Relaxed point defects in AgCa2TaO6 (P21/m)

Each is one defect in a periodic cell, named by the atoms that it adds and removes. Nearby atoms may have rearranged, and its site needn't be the most stable one. Unless it was free, the lattice is the bulk crystal's, which may come from another functional.

One interstitial He atom (Ag2Ca4HeO12Ta2), relaxed in r2SCAN with the lattice free:
21
Lattice="-6.0415 -0.0001 0.2781 1.4604 0.0001 -5.9317 0.0001 -7.4648 -0.0001" pbc="T T T"
O 0.753 -1.936 -5.563
Ca -1.575 -5.669 -5.383
He 0.642 -5.669 -4.859
O -2.79 -3.465 -4.81
O -2.79 -0.408 -4.81
O -0.575 -7.183 -3.585
O -0.575 -4.155 -3.585
Ca 0.49 -1.936 -3.271
O -2.914 -5.669 -3.146
Ta -2.321 -3.805 -2.84
Ta -2.321 -0.068 -2.84
O -1.759 -1.936 -2.562
Ca -5.138 -5.669 -2.416
O -4.07 -3.421 -2.067
O -4.07 -0.452 -2.067
O -1.772 -7.199 -0.918
O -1.772 -4.139 -0.918
Ca -3.057 -1.936 -0.327
O -5.259 -5.669 -0.204
Ag -6.001 -3.775 0.188
Ag -6.001 -0.098 0.188

Na in place of one Ca atom (Ag8Ca15NaO48Ta8, charge +1), loosely relaxed in r2SCAN:
80
Lattice="-4.6535 7.5187 -5.758 -4.6535 -7.5187 -5.758 -11.775 0 0.1625" pbc="T T T"
O -19.34 -0.299 -10.392
O -13.46 -0.299 -10.426
O -17.028 0.305 -9.316
O -11.335 1.127 -9.31
O -11.339 2.636 -9.309
Ca -9.956 -2.052 -8.872
Ca -15.977 -1.905 -8.857
O -7.455 1.88 -8.838
O -13.746 1.879 -8.706
Ta -7.01 -0.011 -8.638
Ta -18.703 -3.77 -8.457
O -12.234 -1.764 -8.487
Ta -13.04 0.056 -8.496
Ta -13.039 3.701 -8.494
O -18.19 -1.896 -8.193
Na -9.588 1.873 -8.163
Ca -15.921 1.879 -8.107
O -8.716 -0.468 -7.862
O -8.712 4.225 -7.856
O -14.542 -3.347 -7.786
O -8.665 -3.501 -7.741
O -14.655 -0.42 -7.699
O -14.657 4.171 -7.692
O -6.347 0.34 -6.752
O -6.342 3.417 -6.755
O -6.34 -4.11 -6.72
O -12.267 -4.004 -6.687
O -12.299 0.315 -6.664
O -12.297 3.442 -6.663
O -9.941 -5.638 -6.079
Ca -7.656 -1.894 -6.1
Ca -7.654 5.654 -6.1
O -15.662 -5.636 -5.981
Ca -13.535 -1.93 -5.993
O -9.832 1.879 -5.95
Ca -13.538 5.689 -5.993
O -15.726 1.876 -5.83
Ag -10.552 -3.751 -5.689
Ag -10.54 0.015 -5.724
Ag -4.66 -0.03 -5.725
Ag -10.54 3.744 -5.726
Ag -4.66 3.787 -5.724
Ag -16.405 -7.483 -5.59
Ag -16.406 -3.791 -5.589
Ca -7.694 -5.641 -5.539
O -11.228 -1.862 -5.379
O -5.371 -1.929 -5.388
Ca -7.53 1.88 -5.369
O -11.227 5.62 -5.381
O -5.367 5.689 -5.389
Ca -13.376 -5.642 -5.252
Ca -13.411 1.878 -5.233
O -8.812 -3.459 -4.664
O -8.809 -0.32 -4.74
O -8.813 4.08 -4.74
O -14.69 -3.454 -4.631
O -14.732 -0.401 -4.559
O -14.737 4.159 -4.556
O -12.376 -4.066 -3.565
O -6.432 0.35 -3.618
O -6.433 3.409 -3.625
O -12.331 0.376 -3.517
O -12.334 3.388 -3.524
O -2.825 1.879 -3.184
Ca -11.32 -1.853 -3.098
Ca -5.307 -1.711 -3.113
O -8.661 1.879 -3.049
Ta -2.356 -3.748 -2.882
Ta -8.183 -0.046 -2.865
Ta -8.183 3.805 -2.866
O -7.583 -1.999 -2.728
Ta -14.049 0.008 -2.701
Ca -5.082 1.877 -2.596
Ca -10.929 1.88 -2.51
O -13.533 -1.864 -2.435
O -9.889 -0.417 -2.03
O -4.012 -0.265 -1.989
O -1.689 0.35 -0.962
O -7.616 0.244 -0.927
Ag -5.898 -0.009 0.067

Na in place of one Ca atom (Ag8Ca15NaO48Ta8, charge +3), loosely relaxed in r2SCAN:
80
Lattice="-4.6535 7.5187 -5.758 -4.6535 -7.5187 -5.758 -11.775 0 0.1625" pbc="T T T"
O -19.35 -0.296 -10.393
O -13.458 -0.264 -10.418
O -16.988 0.278 -9.371
O -11.31 1.164 -9.279
O -11.311 2.59 -9.284
Ca -9.97 -2.026 -8.853
Ca -15.975 -1.945 -8.861
O -7.376 1.879 -8.86
O -13.779 1.879 -8.676
O -12.255 -1.759 -8.487
Ta -18.764 -0.03 -8.503
Ta -13.1 0.041 -8.474
Ta -13.098 3.717 -8.478
Ta -18.711 -3.776 -8.429
O -18.189 -1.9 -8.18
Na -9.511 1.877 -8.17
Ca -15.988 1.888 -8.075
O -8.692 -0.42 -7.871
O -8.693 4.182 -7.86
O -14.54 -3.389 -7.786
O -8.698 -3.497 -7.707
O -14.676 -0.46 -7.663
O -14.675 4.216 -7.663
O -6.271 0.371 -6.805
O -6.268 3.382 -6.807
O -6.362 -4.108 -6.696
O -12.264 -3.997 -6.7
O -12.271 0.351 -6.695
O -12.261 3.4 -6.707
O -9.986 -5.642 -6.09
Ca -7.641 -1.906 -6.08
Ca -7.643 5.664 -6.074
O -15.686 -5.637 -5.978
Ca -13.537 -1.953 -5.984
O -9.803 1.878 -5.958
Ca -13.545 5.712 -5.986
O -15.698 1.877 -5.801
Ag -10.557 -3.751 -5.695
Ag -10.528 0.022 -5.746
Ag -4.647 -0.032 -5.703
Ag -10.528 3.733 -5.746
Ag -4.649 3.789 -5.701
Ag -16.414 -7.487 -5.593
Ca -7.748 -5.638 -5.575
Ag -16.411 -3.788 -5.596
O -5.37 -1.93 -5.378
O -11.217 -1.849 -5.404
Ca -7.49 1.881 -5.391
O -11.225 5.601 -5.399
O -5.369 5.69 -5.373
Ca -13.386 -5.637 -5.287
Ca -13.395 1.882 -5.219
O -8.8 -3.496 -4.662
O -8.823 -0.341 -4.75
O -8.83 4.096 -4.744
O -14.695 -3.463 -4.633
O -14.76 -0.431 -4.51
O -14.756 4.182 -4.518
O -6.434 3.431 -3.657
O -12.334 -4.012 -3.612
O -6.429 0.333 -3.649
O -12.361 0.378 -3.503
O -12.363 3.378 -3.512
Ca -11.327 -1.814 -3.105
Ca -5.314 -1.732 -3.1
O -8.639 1.879 -3.073
O -2.852 1.88 -3.15
Ta -8.173 -0.045 -2.89
Ta -8.176 3.804 -2.884
Ta -14.118 -3.736 -2.741
O -7.599 -2.002 -2.734
Ta -14.06 0.019 -2.668
Ca -5.117 1.88 -2.618
Ca -10.915 1.876 -2.512
O -13.546 -1.858 -2.411
O -9.889 -0.375 -2.039
O -4.046 -0.271 -1.944
O -7.622 0.231 -0.943
O -1.71 0.357 -0.937
Ag -5.91 -0.017 0.062

Na in place of one Ca atom (Ag8Ca15NaO48Ta8, atomic moments summing to 0.9 μB), loosely relaxed in r2SCAN:
80
Lattice="-4.6535 7.5187 -5.758 -4.6535 -7.5187 -5.758 -11.775 0 0.1625" pbc="T T T"
Ag -9.288 0.015 -11.489
O -13.518 -0.346 -10.486
O -19.36 -0.301 -10.336
O -11.159 0.311 -9.397
O -17.055 0.39 -9.234
Ca -10.07 -1.872 -8.869
O -13.388 1.895 -8.911
Ca -16.008 -1.842 -8.787
O -7.531 1.902 -8.836
Ta -12.875 -0.017 -8.599
Ta -7.022 0.033 -8.589
Ta -6.991 3.759 -8.59
Ta -18.733 -3.745 -8.461
Na -9.767 1.872 -8.525
O -12.326 -1.895 -8.294
O -18.219 -1.865 -8.174
Ca -15.635 1.847 -8.181
O -14.613 -3.391 -7.793
O -8.698 -3.409 -7.836
O -8.715 -0.412 -7.766
O -14.649 -0.341 -7.809
O -8.654 4.246 -7.746
O -14.379 4.06 -7.586
O -6.342 -4.124 -6.741
O -12.458 0.229 -6.653
O -6.383 0.339 -6.69
O -11.863 2.855 -6.675
O -6.345 3.434 -6.694
O -12.324 -4.126 -6.643
O -10.641 2.112 -6.41
Ca -13.585 -1.884 -6.053
Ca -7.664 -1.824 -6.122
Ca -7.595 5.682 -6.105
O -9.801 -5.615 -6.035
Ca -13.597 5.755 -6.032
O -15.696 -5.634 -5.924
O -15.726 1.872 -5.89
Ag -10.666 -0.034 -5.762
Ag -10.589 -7.435 -5.678
Ag -10.608 -3.784 -5.706
Ag -4.642 -3.77 -5.729
Ag -4.649 -0.014 -5.743
Ag -10.449 4.032 -5.665
Ag -16.387 3.773 -5.58
Ca -7.485 -5.723 -5.368
O -5.357 -1.888 -5.425
O -5.312 5.646 -5.402
O -11.321 -1.966 -5.321
Ca -7.401 1.905 -5.273
O -11.339 5.799 -5.297
Ca -13.426 -5.636 -5.18
Ca -13.47 1.83 -5.186
O -8.903 -3.312 -4.701
O -8.852 -0.267 -4.719
O -8.668 4.104 -4.714
O -14.697 -3.422 -4.574
O -14.699 -0.354 -4.605
O -14.659 4.106 -4.62
O -6.453 -4.072 -3.684
O -12.34 0.379 -3.552
O -6.467 0.363 -3.601
O -12.351 3.423 -3.558
O -6.455 3.351 -3.557
O -12.331 -4.123 -3.439
Ca -5.377 -1.867 -3.131
O -8.788 1.874 -3.105
O -2.82 1.878 -3.142
Ta -8.193 -3.745 -3.009
Ca -11.255 -1.964 -3.037
Ta -8.227 -0.012 -2.85
Ta -8.213 3.746 -2.793
Ta -14.058 -0.026 -2.72
O -7.617 -1.907 -2.484
Ca -11.023 1.894 -2.457
Ca -5.063 1.853 -2.55
O -13.484 -1.876 -2.438
O -4.024 -0.337 -2.079
O -9.939 -0.414 -2.003
O -1.682 0.33 -0.986
O -7.655 0.4 -0.924

Na in place of one Ca atom (Ag8Ca15NaO48Ta8, charge +2, atomic moments summing to 0.9 μB), loosely relaxed in r2SCAN:
80
Lattice="-4.6535 7.5187 -5.758 -4.6535 -7.5187 -5.758 -11.775 0 0.1625" pbc="T T T"
O -19.348 -0.294 -10.383
O -13.429 -0.241 -10.427
O -17.008 0.273 -9.332
O -11.239 1.194 -9.301
O -11.239 2.562 -9.301
Ca -15.998 -1.954 -8.869
Ca -9.973 -2.044 -8.842
O -7.389 1.88 -8.843
O -13.755 1.879 -8.669
Ta -6.993 -0.022 -8.644
Ta -18.714 -3.772 -8.457
O -12.267 -1.763 -8.478
Ta -13.118 0.028 -8.473
Ta -13.116 3.73 -8.474
O -18.195 -1.903 -8.173
Ca -15.997 1.882 -8.081
Na -9.469 1.876 -8.096
O -8.71 -0.439 -7.865
O -8.709 4.194 -7.857
O -14.554 -3.374 -7.779
O -8.673 -3.511 -7.729
O -14.689 -0.481 -7.676
O -14.688 4.235 -7.674
O -6.316 0.352 -6.766
O -12.235 3.383 -6.752
O -6.311 3.403 -6.768
O -6.345 -4.117 -6.713
O -12.278 -3.992 -6.684
O -12.242 0.37 -6.748
O -9.998 -5.639 -6.12
Ca -7.64 -1.9 -6.092
Ca -7.638 5.66 -6.091
O -15.673 -5.636 -5.973
Ca -13.543 -1.97 -5.974
Ca -13.549 5.733 -5.977
O -9.798 1.879 -5.92
O -15.708 1.876 -5.815
Ca -7.78 -5.641 -5.665
Ag -10.559 -3.751 -5.699
Ag -10.523 0.016 -5.741
Ag -4.65 -0.037 -5.713
Ag -10.523 3.741 -5.742
Ag -4.65 3.792 -5.712
Ag -16.411 -7.483 -5.585
Ag -16.412 -3.792 -5.584
O -11.223 -1.852 -5.398
O -5.371 -1.934 -5.364
Ca -7.491 1.878 -5.362
O -11.227 5.609 -5.399
O -5.365 5.693 -5.365
Ca -13.382 -5.641 -5.255
Ca -13.389 1.879 -5.231
O -8.776 -3.519 -4.669
O -8.821 -0.344 -4.739
O -8.828 4.105 -4.736
O -14.7 -3.46 -4.623
O -14.726 -0.41 -4.554
O -14.726 4.166 -4.555
O -12.358 -4.031 -3.582
O -6.444 0.339 -3.629
O -6.447 3.423 -3.637
O -12.346 0.38 -3.53
O -12.348 3.383 -3.535
O -2.839 1.879 -3.169
Ca -11.345 -1.804 -3.11
Ca -5.319 -1.717 -3.084
O -8.663 1.879 -3.059
Ta -2.341 -3.737 -2.886
Ta -8.195 -0.042 -2.871
Ta -8.196 3.8 -2.87
O -7.613 -1.999 -2.719
Ta -14.06 0.01 -2.701
Ca -5.108 1.879 -2.639
Ca -10.935 1.878 -2.503
O -13.541 -1.858 -2.413
O -9.902 -0.389 -2.029
O -4.019 -0.252 -1.972
O -1.694 0.357 -0.954
O -7.63 0.232 -0.925
Ag -5.907 -0.011 0.057

Na in place of one Ca atom (Ag16Ca31NaO96Ta16, charge -1), loosely relaxed in r2SCAN:
160
Lattice="-2.4679 7.5187 11.6784 -2.4679 -7.5187 11.6784 10.541 7.5187 5.6768" pbc="T T T"
O 1.762 1.88 2.657
Na -0.502 1.874 3.184
O 0.625 -0.478 3.733
O 2.936 3.415 4.791
Ca 7.528 5.647 5.33
O -0.523 1.879 5.48
Ag 10.535 7.526 5.696
Ag -1.227 0.014 5.813
Ag 4.656 3.761 5.768
O 3.943 5.641 6.095
Ca 1.741 1.88 6.167
O 6.376 4.107 6.749
O 0.486 -0.339 6.819
O 0.485 4.098 6.82
O 8.707 7.834 7.814
O 2.827 0.367 7.913
O 2.827 3.392 7.912
Ca 9.778 5.631 8.306
Ca 3.902 5.646 8.384
O 0.538 1.88 8.455
Ta 6.977 3.759 8.648
Ta 7.011 7.525 8.648
Ta 1.094 0 8.709
Ta 1.094 3.759 8.71
O 7.532 5.631 8.924
O 1.651 -1.882 8.983
Ca 4.171 1.879 8.983
O 1.651 5.641 8.984
Ca -1.716 -5.639 9.066
Ca -1.704 1.879 9.062
O 5.251 7.152 9.447
O -0.644 -3.386 9.529
O -0.638 -0.371 9.529
O -0.638 4.129 9.53
O 5.242 4.122 9.455
O 7.582 3.408 10.544
O 1.696 0.342 10.616
O 1.697 3.416 10.616
O 1.69 7.864 10.622
O 7.566 7.856 10.553
Ca 0.4 -1.883 11.244
Ca 0.4 5.643 11.244
Ca 6.29 5.648 11.155
O 4.133 1.88 11.276
O 4.133 9.398 11.271
O -1.75 -5.639 11.352
O -1.75 1.879 11.352
Ag 9.304 3.761 11.519
Ag 3.416 -0.001 11.602
Ag 3.416 3.76 11.602
Ag 3.414 7.52 11.602
Ag -2.466 0 11.683
Ag -2.466 3.759 11.682
O 8.592 5.644 11.837
O 2.698 -1.882 11.926
O 2.698 5.64 11.926
Ca 0.549 1.878 12.04
Ca 6.427 1.879 11.964
Ca 6.43 9.397 11.968
O 5.141 -0.347 12.58
O 5.14 4.107 12.581
O 5.133 7.174 12.59
O -0.754 -3.424 12.673
O -0.743 -0.348 12.659
O -0.744 4.108 12.66
O -0.752 7.185 12.671
O 1.597 0.373 13.746
O 1.597 3.386 13.745
O 7.476 3.39 13.668
O 7.472 7.892 13.679
O 7.472 10.904 13.678
O 1.574 -4.119 13.761
O 1.574 7.878 13.762
Ca 8.549 5.646 14.127
Ca 2.65 -1.894 14.22
O 5.187 1.88 14.214
Ca 2.65 5.653 14.22
O 5.176 9.398 14.223
O -0.68 1.88 14.28
Ta 5.743 -0.002 14.482
Ta 5.742 3.76 14.481
Ta 5.74 7.52 14.489
Ta 5.74 11.276 14.489
Ta -0.183 -3.769 14.584
Ta -0.134 -0.009 14.564
Ta -0.134 3.767 14.564
Ta -0.183 7.529 14.584
O 6.303 5.64 14.747
O 0.422 -1.877 14.826
Ca 2.944 1.88 14.831
O 0.422 5.635 14.826
Ca 2.921 9.398 14.826
Ca -2.927 1.879 14.899
O 4.012 -0.376 15.284
O 4.012 4.135 15.285
O 4.012 7.147 15.3
O 4.012 11.648 15.301
O -1.842 -3.282 15.414
O -1.874 -0.341 15.364
O -1.874 4.099 15.366
O 6.352 0.347 16.374
O 6.353 3.411 16.373
O 6.349 7.864 16.384
O 6.35 10.931 16.383
O 0.472 0.353 16.458
O 0.473 3.405 16.457
O 0.467 7.862 16.469
Ca 5.06 5.631 17.009
Ca -0.822 -1.865 17.084
O 2.919 1.879 17.123
Ca -0.822 5.625 17.084
O 2.902 9.398 17.118
O -2.991 1.879 17.195
Ag 2.193 0.002 17.446
Ag 2.194 3.757 17.447
Ag 8.067 3.752 17.375
Ag 2.187 7.517 17.447
Ag -3.695 -3.775 17.49
O 7.358 5.64 17.69
O 7.358 13.156 17.689
Ca 5.229 1.88 17.824
O 1.475 5.637 17.773
Ca 5.196 9.397 17.804
Ca -0.691 1.879 17.877
O 3.911 -0.343 18.422
O 3.911 4.102 18.423
O 3.909 7.171 18.427
O -1.985 -0.344 18.505
O -1.985 4.103 18.505
O 6.24 3.444 19.491
O 6.239 7.893 19.513
O 6.239 10.902 19.512
O 0.353 0.375 19.593
O 0.353 3.384 19.592
Ca 7.31 5.644 19.985
O -1.941 1.88 20.136
O 3.976 1.879 20.052
Ca 1.434 5.631 20.063
O 3.948 9.398 20.054
Ta 4.543 3.751 20.329
Ta 4.51 7.518 20.326
Ta -1.379 0.002 20.402
Ta -1.379 3.757 20.402
O 5.064 5.646 20.604
Ca 1.729 1.879 20.654
O 2.782 4.125 21.126
O 2.774 7.154 21.132
O -3.112 -0.375 21.206
O 5.1 3.418 22.231
O 5.113 7.869 22.223
O -0.777 3.412 22.3
Ca 3.822 5.632 22.834
Ag 6.836 7.516 23.197
Ag 0.946 3.757 23.281
O 6.125 5.632 23.515
Ca -1.927 1.878 23.745
O 2.665 4.104 24.269
O 5.008 7.887 25.347
Ca 6.08 5.631 25.806
O 3.835 5.637 26.425

W in place of one Ta atom (Ag16Ca32O96Ta15W, charge +1), relaxed in r2SCAN:
160
Lattice="-2.4679 7.5187 11.6784 -2.4679 -7.5187 11.6784 10.541 7.5187 5.6768" pbc="T T T"
Ag -0.004 -0.003 0.015
O 1.795 1.836 2.647
Ca -0.487 1.903 3.207
O 0.646 -0.371 3.627
O 2.938 3.402 4.772
Ca 7.522 5.636 5.314
O -0.517 1.872 5.496
Ag -1.231 3.758 5.834
Ag 4.654 3.76 5.762
Ca 1.77 1.893 6.202
O 6.371 4.105 6.742
O 0.498 -0.342 6.795
O 0.487 4.1 6.818
O 8.726 7.878 7.841
O 2.826 0.369 7.878
O 2.822 3.392 7.902
Ca 9.755 5.617 8.287
O 0.539 1.88 8.442
Ca 3.892 5.641 8.376
Ta 6.97 3.758 8.643
Ta 6.978 7.519 8.639
Ta 1.098 0.001 8.707
Ta 1.093 3.76 8.718
O 7.526 5.637 8.902
O 1.65 -1.878 8.97
Ca 4.169 1.878 8.977
O 1.646 5.639 8.993
Ca -1.713 -5.638 9.069
Ca -1.707 1.878 9.059
O -0.637 -3.393 9.539
O -0.633 -0.369 9.512
O -0.637 4.127 9.534
O 5.24 4.127 9.451
O 5.247 7.153 9.45
O 7.585 3.412 10.534
O 7.585 7.863 10.537
O 1.705 0.346 10.601
O 1.698 3.419 10.617
O 1.688 7.861 10.639
Ca 0.406 -1.874 11.233
Ca 0.414 5.628 11.234
Ca 6.294 5.639 11.159
O 4.134 1.883 11.271
O 4.136 9.399 11.269
O -1.753 -5.648 11.373
O -1.751 1.88 11.353
Ag 9.304 3.758 11.516
Ag 9.304 7.516 11.516
Ag 3.42 0.002 11.592
Ag 3.417 3.761 11.602
Ag 3.423 7.521 11.594
Ag -2.469 -3.763 11.684
O 8.59 5.639 11.842
O 2.706 -1.878 11.921
O 2.703 5.647 11.939
Ca 0.55 1.876 12.026
Ca 6.432 1.881 11.955
Ca 6.432 9.399 11.953
O 5.139 -0.343 12.58
O 5.135 4.106 12.585
O 5.142 7.175 12.574
O -0.744 -3.442 12.67
O -0.747 -0.344 12.662
O -0.753 4.117 12.664
O -0.742 7.176 12.729
O 1.59 -4.161 13.738
O 1.588 0.379 13.749
O 7.481 3.391 13.666
O 7.479 7.885 13.661
O 7.486 10.911 13.66
O 1.586 3.414 13.763
O 1.539 7.887 13.806
Ca 8.547 5.634 14.137
Ca 2.68 -1.87 14.213
O 5.199 1.879 14.215
Ca 2.671 5.616 14.228
O 5.2 9.401 14.209
O -0.707 1.888 14.295
Ta 5.754 -0.002 14.467
Ta 5.751 3.76 14.476
Ta 5.748 7.519 14.472
Ta 5.756 11.28 14.469
Ta -0.123 -3.748 14.564
Ta -0.141 0.001 14.557
Ta -0.159 3.75 14.55
W -0.141 7.52 14.559
O 6.299 5.64 14.743
O 0.426 -1.888 14.819
Ca 2.951 1.884 14.819
O 0.39 5.683 14.79
Ca 2.971 9.419 14.825
Ca -2.962 1.871 14.901
O 4.024 -0.362 15.293
O 4.016 4.126 15.295
O 4 7.16 15.271
O 4.016 11.642 15.281
O -1.868 -3.414 15.351
O -1.871 -0.378 15.364
O -1.872 4.159 15.376
O 6.362 0.338 16.381
O 0.461 3.442 16.444
O 6.359 3.413 16.374
O 0.461 7.864 16.384
O 6.349 7.86 16.372
O 6.356 10.933 16.37
O 0.464 0.344 16.451
Ca 5.065 5.638 16.996
Ca -0.833 -1.875 17.087
O 2.896 1.883 17.111
Ca -0.826 5.605 17.099
O 2.905 9.4 17.108
O -2.988 1.878 17.192
Ag 8.072 11.278 17.35
Ag 2.186 0.002 17.438
Ag 2.187 3.764 17.43
Ag 2.19 7.522 17.421
Ag 8.072 7.517 17.352
Ag -3.702 -0.002 17.522
O 1.47 5.649 17.742
O 7.363 5.636 17.68
O 7.355 13.156 17.682
O 1.468 -1.88 17.76
Ca 5.194 1.881 17.794
Ca 5.205 9.402 17.798
Ca -0.689 1.875 17.88
O 3.909 -0.341 18.418
O 3.9 4.106 18.417
O 3.897 7.181 18.41
O -1.988 -0.345 18.512
O -1.988 4.1 18.501
O 6.242 3.394 19.495
O 6.234 7.881 19.497
O 6.243 10.915 19.509
O 0.351 0.369 19.601
O 0.354 3.394 19.575
O 3.96 1.879 20.047
Ca 1.429 5.638 20.045
Ca 7.307 5.635 19.971
O 3.949 9.399 20.049
O -1.933 1.879 20.143
Ta 4.508 3.759 20.314
Ta 4.505 7.522 20.324
Ta -1.38 -0.001 20.406
Ta -1.375 3.759 20.396
O 5.059 5.641 20.575
Ca 1.712 1.885 20.653
O 2.777 4.127 21.124
O 2.772 7.149 21.124
O -3.108 -0.368 21.235
O 5.124 3.413 22.205
O 5.119 7.862 22.211
O -0.763 3.419 22.291
Ca 3.826 5.638 22.836
Ag 0.954 3.761 23.274
O 6.124 5.636 23.519
Ca -1.925 1.912 23.694
O 2.673 4.107 24.256
O 5.018 7.888 25.345
Ca 6.089 5.641 25.814
O 3.84 5.639 26.419

Hf in place of one Ta atom (Ag8Ca16HfO48Ta7, charge +1), loosely relaxed in r2SCAN:
80
Lattice="-4.6535 7.5187 -5.758 -4.6535 -7.5187 -5.758 -11.775 0 0.1625" pbc="T T T"
Ag -15.198 0.018 -11.399
O -19.302 -0.326 -10.581
O -13.472 -0.315 -10.437
O -11.127 0.353 -9.355
O -7.679 1.872 -8.971
Ca -10.15 -1.944 -8.884
Hf -7.318 -0.106 -8.791
O -13.361 1.906 -8.772
Ca -15.999 -1.948 -8.658
Ta -7.028 3.698 -8.634
Ta -12.871 -3.749 -8.53
Ta -12.862 0.008 -8.53
O -17.071 0.4 -8.394
O -12.335 -1.882 -8.261
O -18.282 -1.921 -8.24
Ca -9.881 1.935 -8.222
Ca -15.563 2.081 -8.172
O -8.755 -3.46 -7.851
O -8.741 4.123 -7.81
O -14.568 4.182 -7.791
O -14.602 -3.45 -7.696
O -8.851 -0.45 -7.689
O -14.571 -0.399 -7.72
O -5.936 0.508 -7.209
O -6.37 3.382 -6.755
O -12.246 -4.082 -6.651
O -6.433 -4.107 -6.742
O -12.234 3.442 -6.669
O -12.232 0.339 -6.638
Ca -7.717 -1.994 -6.141
Ca -13.525 5.597 -6.089
Ca -7.686 5.641 -6.121
O -15.799 -5.649 -6.031
O -9.824 -5.645 -5.999
Ca -13.511 -1.88 -6
O -15.605 1.902 -5.901
O -9.846 1.924 -5.937
Ag -4.698 -3.761 -5.803
Ag -10.537 -3.773 -5.659
Ag -16.311 0.003 -5.681
Ag -10.496 -0.002 -5.663
O -5.365 -1.842 -5.56
Ag -16.421 3.748 -5.592
Ag -10.558 3.816 -5.624
Ca -13.571 -5.504 -5.372
O -5.363 5.626 -5.431
Ca -7.532 -5.671 -5.31
O -11.214 -1.89 -5.338
Ca -7.574 1.96 -5.282
Ca -13.344 1.867 -5.221
O -11.295 5.699 -5.208
O -8.818 -3.439 -4.695
O -8.731 -0.312 -4.742
O -8.828 4.123 -4.668
O -14.748 -3.426 -4.639
O -14.717 -0.408 -4.583
O -14.708 4.114 -4.637
O -6.46 -4.091 -3.67
O -6.459 0.396 -3.712
O -12.428 -4.207 -3.566
O -6.499 3.402 -3.619
O -12.387 0.331 -3.495
O -12.377 3.366 -3.517
Ca -5.349 -1.868 -3.249
O -2.894 1.843 -3.179
Ca -11.34 -1.864 -3.062
O -8.724 1.883 -3.059
Ta -2.355 -0.026 -2.866
Ta -2.357 3.734 -2.902
Ta -8.16 -3.722 -2.817
Ta -8.163 0.005 -2.808
O -13.592 -1.921 -2.478
O -7.57 -1.86 -2.524
Ca -10.98 1.842 -2.547
Ca -5.135 1.867 -2.543
O -9.912 -0.378 -2.092
O -4.095 -0.375 -2.054
O -1.783 0.285 -0.952
O -7.589 0.381 -0.9
Ag -11.795 -0.02 0.074

Hf in place of one Ta atom (Ag8Ca16HfO48Ta7, charge +3), loosely relaxed in r2SCAN:
80
Lattice="-4.6535 7.5187 -5.758 -4.6535 -7.5187 -5.758 -11.775 0 0.1625" pbc="T T T"
O -19.281 -0.316 -10.577
O -13.482 -0.337 -10.481
O -11.153 0.346 -9.423
O -7.712 1.872 -8.986
Ca -10.171 -1.966 -8.894
Hf -7.348 -0.1 -8.79
O -13.337 1.908 -8.823
Ca -15.946 -2.02 -8.724
Ta -12.864 0.013 -8.568
Ta -7.025 3.683 -8.645
Ta -12.867 -3.766 -8.544
O -18.218 -1.875 -8.271
O -12.383 -1.879 -8.288
Ca -9.907 1.912 -8.231
Ca -15.52 2.042 -8.156
O -14.661 -0.318 -7.86
O -17.292 0.614 -7.912
O -8.723 -3.432 -7.837
O -8.713 4.096 -7.783
O -14.566 4.155 -7.789
O -14.595 -3.482 -7.664
O -8.908 -0.439 -7.738
O -6.177 0.433 -6.817
O -6.333 3.354 -6.776
O -12.222 -4.083 -6.676
O -6.4 -4.06 -6.743
O -12.252 0.332 -6.689
O -12.233 3.427 -6.692
Ca -7.682 -1.964 -6.121
Ca -13.531 5.578 -6.088
Ca -7.669 5.63 -6.113
O -15.803 -5.642 -6.024
O -9.801 -5.646 -6.026
Ca -13.5 -1.89 -6.018
O -15.63 1.903 -5.863
O -9.869 1.907 -5.944
Ag -4.672 -3.75 -5.781
Ag -10.533 -7.501 -5.685
Ag -10.519 -3.777 -5.687
Ag -10.521 -0.014 -5.682
Ag -10.565 3.806 -5.653
Ag -16.415 3.754 -5.589
O -5.331 -1.847 -5.467
Ag -16.335 0.028 -5.51
Ca -7.512 -5.642 -5.353
Ca -13.569 -5.498 -5.426
O -11.218 -1.905 -5.358
O -5.35 5.629 -5.441
Ca -7.589 1.965 -5.314
O -11.291 5.699 -5.268
Ca -13.341 1.861 -5.228
O -8.813 -3.427 -4.709
O -8.766 -0.325 -4.742
O -8.858 4.13 -4.664
O -14.715 -3.416 -4.63
O -14.617 -0.358 -4.636
O -14.726 4.134 -4.611
O -6.442 -4.069 -3.672
O -6.456 0.381 -3.72
O -12.416 -4.312 -3.584
O -6.498 3.403 -3.625
O -12.348 0.306 -3.54
O -12.358 3.379 -3.534
Ca -5.377 -1.908 -3.172
O -2.841 1.855 -3.154
Ca -11.314 -1.881 -3.074
O -8.733 1.875 -3.078
Ta -2.325 -0.032 -2.862
Ta -8.167 -3.723 -2.839
Ta -8.184 -0.001 -2.831
Ta -14.098 3.756 -2.742
Ca -5.11 1.871 -2.57
O -13.57 -1.939 -2.503
O -7.602 -1.857 -2.527
Ca -10.986 1.838 -2.541
O -9.917 -0.369 -2.074
O -4.066 -0.381 -2.106
O -1.734 0.294 -0.986
O -7.561 0.411 -0.941
Ag -11.773 -0.018 0.084
